Relaxed structures: amorphous Sb35Ge8Se47Te10

A learned potential made each cell by melting and quenching, and DFT then relaxed it at 0 K.

A cell of the glass, with its volume free (Ge8Sb34Se46Te10), relaxed in r2SCAN+rVV10:
98
Lattice="14.5943 0 0 0 14.5943 0 0 0 14.5943" pbc="T T T"
Sb 10.474 5.459 0.322
Sb 13.645 2.697 0.498
Ge 4.949 12.187 0.585
Sb 10.382 9.41 0.712
Se 7.308 12.167 0.655
Se 12.948 8.93 0.842
Se 13.878 5.298 0.862
Se 7.991 5.033 1.024
Se 1.517 2.144 1.125
Sb 10.207 13.383 1.177
Sb 1.837 5.86 1.256
Sb 1.527 13.7 1.428
Se 12.797 13.782 1.419
Te 7.162 8.696 1.52
Se 1.563 11.015 1.556
Se 4.074 14.213 1.578
Sb 3.893 9.863 1.726
Se 6.694 1.421 1.758
Sb 9.106 2.335 2.297
Se 10.665 7.06 2.445
Sb 5.624 3.671 2.591
Ge 8.262 6.722 2.851
Se 1.377 7.766 2.933
Se 10.436 11.067 2.907
Sb 7.814 10.856 3.245
Te 12.99 2.734 3.258
Se 9.729 0.082 3.629
Sb 12.534 0.036 3.921
Se 4.989 6.744 3.932
Te 3.33 2.893 4.028
Se 4.616 10.9 4.038
Te 0.991 13.964 4.232
Sb 0.173 11.215 4.265
Se 7.328 3.223 4.575
Ge 8.219 5.386 4.979
Sb 1.066 6.332 5.112
Se 8.434 8.866 5.098
Se 6.586 14.101 5.125
Se 10.512 4.967 5.311
Se 12.318 8.35 5.334
Sb 3.681 5.168 5.67
Sb 2.656 10.929 5.738
Sb 6.054 8.193 5.911
Sb 8.419 12.575 6.11
Se 13.553 11.787 6.588
Se 12.564 1.665 6.714
Sb 10.027 1.959 6.731
Sb 4.503 14.198 6.664
Ge 10.763 7.013 6.765
Te 2.183 8.356 6.777
Se 7.216 6.107 6.987
Se 5.101 2.023 7.411
Sb 13.359 9.325 7.469
Se 1.388 3.504 7.624
Se 7.08 11.176 7.803
Se 9.527 14.12 7.932
Ge 0.579 5.82 8.049
Se 12.639 5.759 8.156
Te 1.283 14.386 8.661
Se 11.316 10.069 8.993
Sb 5.596 12.883 9.022
Se 10.049 3.04 9.096
Sb 1.006 11.626 9.097
Sb 3.272 2.471 9.242
Sb 12.634 2.785 9.215
Sb 7.424 0.51 9.486
Se 4.967 4.52 9.854
Se 7.983 6.145 10.139
Sb 12.861 11.662 10.332
Se 0.946 6.493 10.36
Sb 11.338 6.584 10.372
Te 3.94 9.061 10.591
Se 12.415 0.591 10.717
Ge 0.163 0.521 10.945
Se 5.071 0.969 11.319
Se 8.74 13.94 11.395
Te 1.021 2.877 11.747
Se 7.735 9.794 11.749
Ge 5.621 3.229 11.757
Se 12.052 4.436 11.751
Se 14.187 9.895 11.829
Sb 3.625 6.511 11.922
Sb 1.985 11.372 11.917
Ge 7.728 7.401 11.97
Sb 13.615 6.56 12.115
Se 7.918 3.224 12.244
Se 4.778 12.413 12.733
Se 0.694 13.641 12.752
Sb 5.433 9.809 12.898
Se 9.972 7.339 13.163
Sb 7.653 0.79 13.286
Te 10.905 11.656 13.262
Se 5.911 6.793 13.415
Sb 2.852 1.541 13.453
Se 4.275 3.758 13.725
Te 2.131 7.93 13.945
Sb 13.512 11.116 14.162
Se 10.019 1.328 14.453

A cell of the glass, with its volume free (Ge8Sb36Se48Te10), relaxed in r2SCAN+rVV10:
102
Lattice="14.6575 0 0 0 14.6575 0 0 0 14.6575" pbc="T T T"
Sb 7.997 13.179 0.079
Sb 11.858 8.213 0.371
Ge 11.131 3.994 0.471
Ge 4.513 9.267 0.75
Te 10.535 11.338 1.111
Se 5.964 7.261 1.209
Se 9.439 1.542 1.33
Sb 0.708 9.49 1.425
Se 14.02 2.621 1.783
Se 2.393 5.679 1.766
Te 6.317 11.069 1.988
Te 5.482 3.342 2.175
Se 14.536 11.927 2.173
Sb 2.624 3.092 2.349
Sb 13.989 5.206 2.459
Se 2.332 14.569 2.526
Se 9.363 7.725 2.669
Se 2.93 9.466 2.709
Ge 12.263 12.038 2.911
Sb 4.767 5.952 3.071
Se 11.418 4.986 3.281
Se 14.197 8.133 3.335
Sb 8.711 10.187 3.323
Ge 9.997 0.515 3.397
Sb 4.75 14.237 3.41
Se 12.266 14.388 3.508
Se 8.265 13.62 3.98
Sb 11.359 7.374 4.349
Se 6.555 8.847 4.788
Se 11.806 10.687 4.786
Se 7.223 4.906 4.934
Se 9.572 2.194 4.993
Se 0.037 4.715 4.958
Ge 14.254 10.061 5.057
Sb 4.207 11.949 5.062
Sb 1.877 6.49 5.169
Se 5.582 1.63 5.642
Se 3.36 4.312 5.772
Ge 7.579 6.996 5.992
Sb 8.006 0.311 6.178
Se 2.583 9.386 6.548
Se 1.155 1.303 6.57
Se 0.01 12.584 6.655
Se 9.919 6.998 6.782
Se 6.017 12.79 6.751
Se 13.384 8.545 6.883
Se 10.795 13.351 6.948
Sb 12.164 1.014 7.015
Sb 5.737 4.186 6.997
Sb 6.034 9.793 7.216
Sb 2.383 11.789 7.545
Sb 4.371 0.267 7.64
Se 12.49 4.214 7.608
Se 8.588 10.417 7.587
Sb 9.861 4.387 7.688
Sb 1.504 3.455 7.939
Sb 1.067 7.653 7.858
Se 6.266 7.091 7.97
Sb 12.976 11.105 8.441
Sb 14.491 0.039 8.535
Se 3.826 2.716 8.916
Se 10.731 1.631 9.139
Sb 10.064 13.736 9.403
Te 3.601 6.25 9.608
Te 6.321 0.212 9.773
Sb 8.603 9.037 9.754
Se 11.278 9.157 9.994
Te 0.606 10.286 9.966
Se 0.228 2.443 10.172
Sb 12.818 4.072 10.231
Se 4.741 10.289 10.174
Te 9.535 5.414 10.298
Se 12.381 13.03 10.387
Se 14.187 6.251 10.483
Se 2.845 13.856 10.564
Ge 4.346 8.213 11.191
Se 8.432 11.211 11.219
Se 6.128 3.785 11.348
Sb 4.54 1.515 11.509
Sb 0.896 12.651 11.689
Ge 12.221 7.1 11.836
Sb 8.669 3.253 11.99
Sb 2.619 5.498 12.162
Se 6.339 7.419 12.215
Sb 5.06 12.278 12.193
Sb 11 10.563 12.263
Se 2.49 8.034 12.716
Se 9.577 14.05 12.78
Se 13.369 9.124 13.029
Se 11.768 2.412 13.095
Se 9.799 8.479 13.435
Sb 5.361 5.349 13.453
Sb 7.115 10.691 13.625
Te 2.722 11.475 13.65
Se 14.615 0.156 13.807
Sb 14.565 2.75 13.879
Te 5.703 0.213 13.99
Te 8.695 4.931 14.191
Se 12.798 5.826 14.208
Se 2.694 2.685 14.413
Sb 11.258 0.296 14.53
Sb 2.579 14.619 14.542

A cell of the glass, with its volume free (Ge8Sb34Se46Te10), relaxed in r2SCAN+rVV10:
98
Lattice="14.6213 0 0 0 14.6213 0 0 0 14.6213" pbc="T T T"
Ge 10.353 8.164 0.148
Se 4.361 0.226 0.153
Sb 12.794 2.484 0.304
Sb 1.676 5.009 0.34
Sb 0.55 0.75 0.483
Se 10.701 10.448 0.823
Se 2.893 11.238 0.868
Se 13.625 13.255 0.983
Sb 6.895 14.376 1.282
Se 7.27 8.561 1.581
Se 6.97 2.336 1.717
Se 3.597 3.852 1.714
Se 14.308 4.451 1.875
Sb 10.739 6.091 1.879
Se 14.373 9.205 1.957
Sb 5.929 6.372 2.05
Se 3.551 7.499 2.358
Se 9.662 14.309 2.499
Sb 0.962 11.462 2.584
Sb 9.377 2.405 2.754
Sb 4.227 9.98 2.838
Sb 0.583 1.936 3.236
Ge 10.621 10.346 3.207
Se 12.834 0.927 3.448
Sb 4.246 0.994 3.417
Se 8.94 5.281 3.581
Se 5.875 13.597 3.562
Se 8.39 10.87 3.757
Se 11.189 8.227 4.161
Se 12.216 11.74 4.172
Sb 13.598 9.276 4.432
Ge 7.059 6.857 4.523
Se 2.376 10.414 4.593
Se 2.108 14.511 4.583
Sb 12.765 4.466 4.998
Sb 9.403 14.187 5.101
Se 8.674 2.072 5.237
Sb 2.129 4.072 5.54
Te 5.678 4.767 5.627
Se 14.11 6.616 5.766
Se 5.757 9.946 5.773
Sb 11.92 0.928 5.952
Sb 3.512 1.558 6.119
Se 14.463 3.037 6.387
Sb 8.059 10.919 6.352
Se 13.53 13.572 6.652
Se 11.051 4.642 6.905
Te 4.812 13.345 7.334
Sb 12.099 6.996 7.454
Sb 11.661 11.927 7.533
Ge 4.641 5.769 7.783
Se 3.568 7.898 7.791
Te 8.787 8.489 7.793
Te 13.581 9.869 7.887
Se 2.624 4.554 8.1
Sb 4.673 10.337 8.089
Se 8.619 0.419 8.404
Sb 7.849 2.99 8.632
Te 1.635 1.353 8.991
Ge 3.06 13.828 9.181
Se 5.522 1.957 9.3
Te 12.438 2.1 9.399
Se 1.535 11.978 9.356
Sb 13.946 14.336 9.507
Se 6.061 5.513 9.741
Sb 6.961 9.324 9.729
Te 13.619 6.62 9.838
Se 8.303 11.612 9.901
Sb 6.632 13.977 9.9
Sb 1.605 8.491 10.044
Se 11.726 12.32 10.1
Sb 12.503 9.329 10.484
Se 10.489 5.148 10.633
Sb 10.396 0.792 10.852
Sb 4.393 3.796 10.873
Sb 8.867 3.24 11.353
Se 3.616 9.869 11.369
Se 3.96 13.854 11.384
Se 2.124 6.483 11.62
Se 14.605 9.81 11.936
Sb 1.968 12.075 11.943
Se 0.108 14.391 12.167
Se 7.719 14.523 12.339
Te 8.961 8.379 12.549
Sb 8.638 12.069 12.526
Se 13.382 3.852 12.785
Ge 11.46 5.272 12.833
Se 5.826 3.386 13.011
Se 5.377 7.121 13.132
Sb 12.736 13.072 13.203
Se 1.958 2.964 13.269
Sb 3.06 8.207 13.381
Se 11.227 0.578 13.538
Te 6.121 11.325 13.522
Se 12.365 7.381 13.559
Ge 6.812 8.835 13.905
Ge 4.054 2.514 14.365
Te 9.534 4.536 14.419

A cell of the glass, with its volume free (Ge8Sb36Se48Te10), relaxed in r2SCAN+rVV10:
102
Lattice="14.7461 0 0 0 14.7461 0 0 0 14.7461" pbc="T T T"
Sb 8.304 4.612 0.102
Sb 3.602 9.109 0.061
Se 6.121 12.153 0.084
Sb 2.733 6.286 0.52
Se 10.008 13.553 0.564
Sb 6.526 14.606 0.911
Sb 11.291 0.946 1.265
Se 5.009 5.23 1.255
Se 3.013 2.133 1.441
Te 13.945 3.578 1.399
Se 12.471 7.372 1.375
Sb 7.036 7.839 1.366
Se 13.416 11.951 1.409
Te 8.403 10.314 1.81
Sb 3.706 14.351 1.77
Se 0.905 8.927 2.037
Se 9.679 5.695 2.541
Se 0.498 14.644 2.549
Sb 14.69 6.287 2.633
Se 7.647 2.49 2.769
Se 5.034 8.457 2.943
Sb 0.899 2.327 3.386
Sb 12.81 14.291 3.411
Sb 4.726 3.973 3.591
Sb 11.709 3.644 3.697
Sb 10.036 9.016 3.684
Te 7.454 13.347 3.733
Ge 8.315 4.441 4.002
Sb 0.461 10.463 4.002
Se 2.965 11.334 3.955
Se 2.604 5.544 4.075
Se 3.842 0.473 4.46
Sb 8.983 1.025 4.649
Sb 6.174 10.058 4.647
Se 10.797 11.409 4.663
Se 13.168 1.742 4.921
Se 6.442 5.477 4.94
Te 13.048 5.748 4.973
Se 8.186 8.512 5.434
Ge 5.845 14.457 5.438
Se 0.421 8.333 5.619
Se 9.812 3.643 5.723
Sb 3.703 8.838 5.823
Sb 2.646 12.925 6.046
Ge 8.995 11.979 6.351
Se 7.15 1.422 6.456
Ge 11.792 9.811 6.477
Sb 2.103 5.492 6.643
Te 3.056 2.851 6.921
Se 10.472 13.958 6.886
Se 13.762 11.324 7.041
Se 5.041 12.912 7.041
Se 4.273 6.757 7.354
Te 2.871 10.604 8.039
Sb 9.455 6.611 8.055
Sb 0.292 9.312 8.071
Se 6.475 9.685 8.111
Te 14.082 1.624 8.39
Se 10.235 10.75 8.374
Sb 13.419 4.826 8.826
Te 12.079 7.43 8.77
Sb 1.31 14.446 8.947
Ge 8.566 9.03 8.963
Sb 9.193 14.528 9.1
Se 10.26 2.104 9.279
Se 6.15 3.191 9.313
Sb 12.663 12.606 9.628
Sb 3.552 3.105 9.697
Se 0.869 5.635 9.969
Se 3.486 0.541 10.114
Se 9.068 5.449 10.331
Sb 6.452 5.588 10.392
Ge 5.693 9.803 10.43
Sb 12.414 1.589 10.741
Sb 3.715 8.049 10.692
Se 13.395 10.473 10.969
Se 5.108 12.065 11.014
Se 0.043 13.479 11.004
Se 12.255 4.232 11.051
Se 10.628 13.521 11.111
Se 7.942 9.248 11.278
Sb 11.265 9.052 11.511
Ge 7.932 2.582 11.803
Se 0.773 2.269 11.953
Se 13.072 7.354 12.431
Sb 0.432 4.775 12.458
Se 2.356 9.298 12.524
Sb 7.119 12.759 12.463
Se 6.381 4.416 12.734
Te 6.055 0.654 12.791
Se 2.951 5.319 12.889
Se 9.749 2.863 13.672
Se 9.421 6.788 13.793
Se 5.903 8.335 13.81
Te 2.301 13.716 13.759
Se 12.874 0.545 13.948
Sb 12.157 12.554 13.941
Se 11.039 9.938 14.034
Sb 11.744 5.761 14.13
Sb 0.594 11.459 14.344
Ge 13.383 9.09 14.443
Sb 0.715 1.274 14.454

A cell of the glass, with its volume free (Ge8Sb34Se46Te10), relaxed in r2SCAN+rVV10:
98
Lattice="14.3927 0 0 0 14.3927 0 0 0 14.3927" pbc="T T T"
Te 1.786 1.583 0.31
Ge 9.829 14.358 0.366
Se 13.108 7.762 0.489
Te 12.254 0.908 0.605
Se 8.749 8.174 0.648
Se 10.46 4.851 0.754
Te 2.288 6.183 0.778
Se 5.304 12.813 1.536
Sb 2.782 3.639 2.069
Sb 2.04 9.189 2.129
Sb 5.425 10.203 2.071
Se 6.71 2.949 2.238
Sb 8.374 10.291 2.219
Te 11.803 10.372 2.346
Te 14.285 3.637 2.518
Sb 11.267 7.572 2.463
Se 8.832 13.96 2.475
Se 1.641 11.823 2.554
Sb 11.069 3.237 2.802
Te 5.085 6.703 2.849
Ge 8.705 1.849 3.133
Sb 7.413 5.176 3.407
Sb 14.107 9.74 3.893
Sb 0.645 5.666 4.431
Te 8.579 8.716 4.543
Sb 14.281 0.811 4.629
Se 12.897 7.404 4.582
Ge 2.906 11.917 4.576
Se 13.023 12.928 4.66
Se 10.414 4.97 4.787
Se 3.046 14.313 4.805
Sb 5.205 10.499 4.974
Se 6.737 12.586 5.068
Se 11.801 1.631 5.18
Se 2.894 3.969 5.181
Sb 5.734 2.016 5.252
Se 2.302 8.194 5.398
Se 8.284 1.415 5.451
Sb 4.272 6.116 5.556
Sb 9.564 11.297 5.695
Se 6.606 4.53 5.849
Ge 11.872 3.781 6.247
Se 11.983 10.22 6.454
Se 14.114 4.481 6.561
Se 1.556 11.529 6.564
Se 0.207 0.859 7.227
Sb 13.112 12.635 7.279
Sb 2.581 13.916 7.357
Te 10.546 13.889 7.48
Se 5.34 1.025 7.616
Ge 6.736 13.24 7.568
Se 5.335 7.989 7.781
Sb 2.757 8.645 7.943
Se 8.691 10.488 7.998
Se 8.763 6.387 8.135
Sb 8.717 3.857 8.305
Se 4.756 11.868 8.299
Se 11.327 3.541 8.52
Se 2.286 6.118 8.57
Sb 11.269 9.109 8.77
Se 14.004 8.747 8.999
Se 5.353 3.78 9.368
Sb 6.06 9.906 9.403
Sb 14.174 6.235 9.478
Sb 2.046 2.836 9.934
Sb 9.714 12.707 9.902
Sb 13.355 0.303 10.324
Se 11.761 11.106 10.38
Se 7.033 0.371 10.665
Ge 8.38 6.509 10.687
Se 2.953 0.538 10.833
Sb 4.738 6.071 10.757
Se 14.011 2.75 10.976
Se 8.651 3.825 11.049
Se 1.352 11.631 10.974
Ge 6.502 2.645 11.071
Se 10.987 0.341 11.245
Se 4.328 9.048 11.284
Se 8.343 9.526 11.503
Te 10.983 6.649 11.68
Se 0.953 6.564 11.871
Sb 2.787 4.497 12.237
Se 5.459 11.896 12.227
Sb 0 10.02 12.53
Sb 0.574 13.603 12.52
Ge 3.766 0.782 13.13
Se 5.146 2.845 13.079
Sb 6.294 8.934 13.128
Sb 10.415 9.016 13.089
Te 6.405 6.098 13.162
Sb 6.857 13.859 13.186
Sb 11.051 3.025 13.364
Se 9.122 12.471 13.459
Se 8.747 1.901 13.893
Se 2.247 9.551 13.95
Se 13.39 11.982 13.871
Sb 3.58 12.475 13.992
Sb 14.096 5.486 14.095

A cell of the glass, with its volume free (Ge8Sb36Se48Te10), relaxed in r2SCAN+rVV10:
102
Lattice="14.7242 0 0 0 14.7242 0 0 0 14.7242" pbc="T T T"
Se 0.171 0.479 0.114
Se 5.949 4.924 0.17
Se 3.76 2.116 0.419
Sb 8.408 5.622 0.554
Se 9.021 11.53 0.572
Se 11.84 6.247 0.713
Se 2.873 12.976 0.815
Sb 13.078 11.546 0.887
Te 7.778 1.277 0.985
Se 1.518 6.788 0.981
Sb 10.203 9.237 1.135
Se 11.827 2.654 1.242
Sb 0.605 4.383 1.512
Se 0.648 10.517 1.579
Sb 5.772 2.942 1.943
Sb 6.473 9.738 1.864
Sb 2.607 0.498 2.144
Se 11.011 14.144 2.2
Sb 14.441 8.225 2.302
Se 3.839 9.611 2.359
Sb 11.476 4.706 2.871
Se 11.819 10.384 2.939
Sb 9.346 1.662 3.337
Se 4.912 0.086 3.392
Se 6.993 7.521 3.36
Te 2.568 3.779 3.501
Se 13.93 5.067 3.583
Sb 12.944 0.308 3.738
Se 7.013 11.469 3.682
Sb 4.001 7.662 4.075
Se 7.91 3.75 4.248
Sb 10.161 12.554 4.239
Se 1.233 7.724 4.414
Sb 4.464 11.666 4.556
Te 10.492 7.655 4.817
Se 11.874 2.301 5.099
Se 8.537 14.63 5.192
Te 1.375 11.548 5.485
Se 12.387 13.183 5.459
Se 1.693 0.426 5.626
Ge 4.119 0.486 5.595
Sb 0.919 2.926 5.621
Sb 7.829 8.594 5.64
Se 4.99 2.61 6.21
Sb 9.273 4.649 6.305
Te 4.673 9.353 6.29
Sb 6.704 5.919 6.541
Te 13.487 5.809 6.746
Sb 1.233 9.068 6.831
Se 9.956 10.814 6.844
Se 4.994 13.307 6.751
Se 3.09 5.957 6.93
Sb 10.534 0.785 7.003
Se 13.448 9.874 6.955
Ge 2.996 3.614 7.137
Sb 11.668 7.96 7.394
Sb 2.027 12.9 7.957
Sb 8.551 2.567 8.178
Se 14.076 12.956 8.557
Se 12.406 1.781 9.037
Ge 9.597 11.596 8.98
Se 6.274 5.239 9.071
Sb 14.026 4.771 9.279
Sb 5.806 0.876 9.416
Se 9.731 13.991 9.355
Se 2.85 3.334 9.498
Te 2.341 10.515 9.456
Sb 3.533 5.877 9.629
Sb 11.305 5.643 9.711
Se 7.271 11.38 9.664
Se 8.759 8.008 9.831
Sb 14.145 10.676 9.846
Se 0.651 6.982 9.908
Ge 7.478 13.7 10.287
Sb 10.448 2.899 10.361
Se 4.079 13.805 10.401
Se 11.16 10.895 10.615
Sb 12.682 14.172 10.786
Se 0.224 0.87 11.241
Se 5.319 8.312 11.231
Sb 7.261 6.567 11.328
Te 6.199 2.235 11.836
Ge 10.103 8.793 11.827
Se 11.823 6.917 11.887
Sb 3.895 0.596 12.541
Te 14.161 12.048 12.511
Sb 0.638 6.93 12.593
Te 2.948 5.216 12.749
Se 7.936 13.746 12.666
Se 13.443 3.917 12.791
Se 2.061 9.108 12.799
Sb 7.887 11.128 12.916
Se 11.513 0.604 12.99
Ge 1.367 13.926 13.013
Ge 13.634 1.555 13.14
Se 9.367 4.105 13.305
Sb 4.169 7.747 13.489
Se 5.311 11.163 13.526
Se 8.089 7.795 13.93
Ge 11.539 4.248 14.207
Se 12.195 9.526 14.188
Sb 5.26 13.593 14.509
